Relaxed crystal structures

Mg4HfO6 (C2), relaxed in r2SCAN:
{"group": "C2", "cell": {"a": 5.258, "b": 9.039, "c": 5.228, "beta": 109.91}, "sites": [["Hf", "2a", 0, 0.167, 0], ["Mg", "2a", 0, 0.8282, 0], ["Mg", "2b", 0, -0.0078, 0.5], ["Mg", "2b", 0, 0.3411, 0.5], ["Mg", "2b", 0, 0.6568, 0.5], ["O", "4c", 0.229, -0.001, 0.2654], ["O", "4c", 0.2653, 0.3164, 0.2565], ["O", "4c", 0.2706, 0.6777, 0.2551]]}

Be4HfO6 (I-42m), relaxed in r2SCAN:
{"group": "I-42m", "cell": {"a": 3.655, "c": 13.1}, "sites": [["Be", "8i", 0.2352, 0.2352, 0.3246], ["Hf", "2a", 0, 0, 0], ["O", "4e", 0, 0, 0.2464], ["O", "8h", 0, 0.5, 0.0984]]}

Be4ThO6 (I-42m), relaxed in r2SCAN:
{"group": "I-42m", "cell": {"a": 3.834, "c": 13.568}, "sites": [["Be", "8i", 0.2363, 0.2363, 0.3192], ["Th", "2a", 0, 0, 0], ["O", "4e", 0, 0, 0.2474], ["O", "8h", 0, 0.5, 0.1088]]}
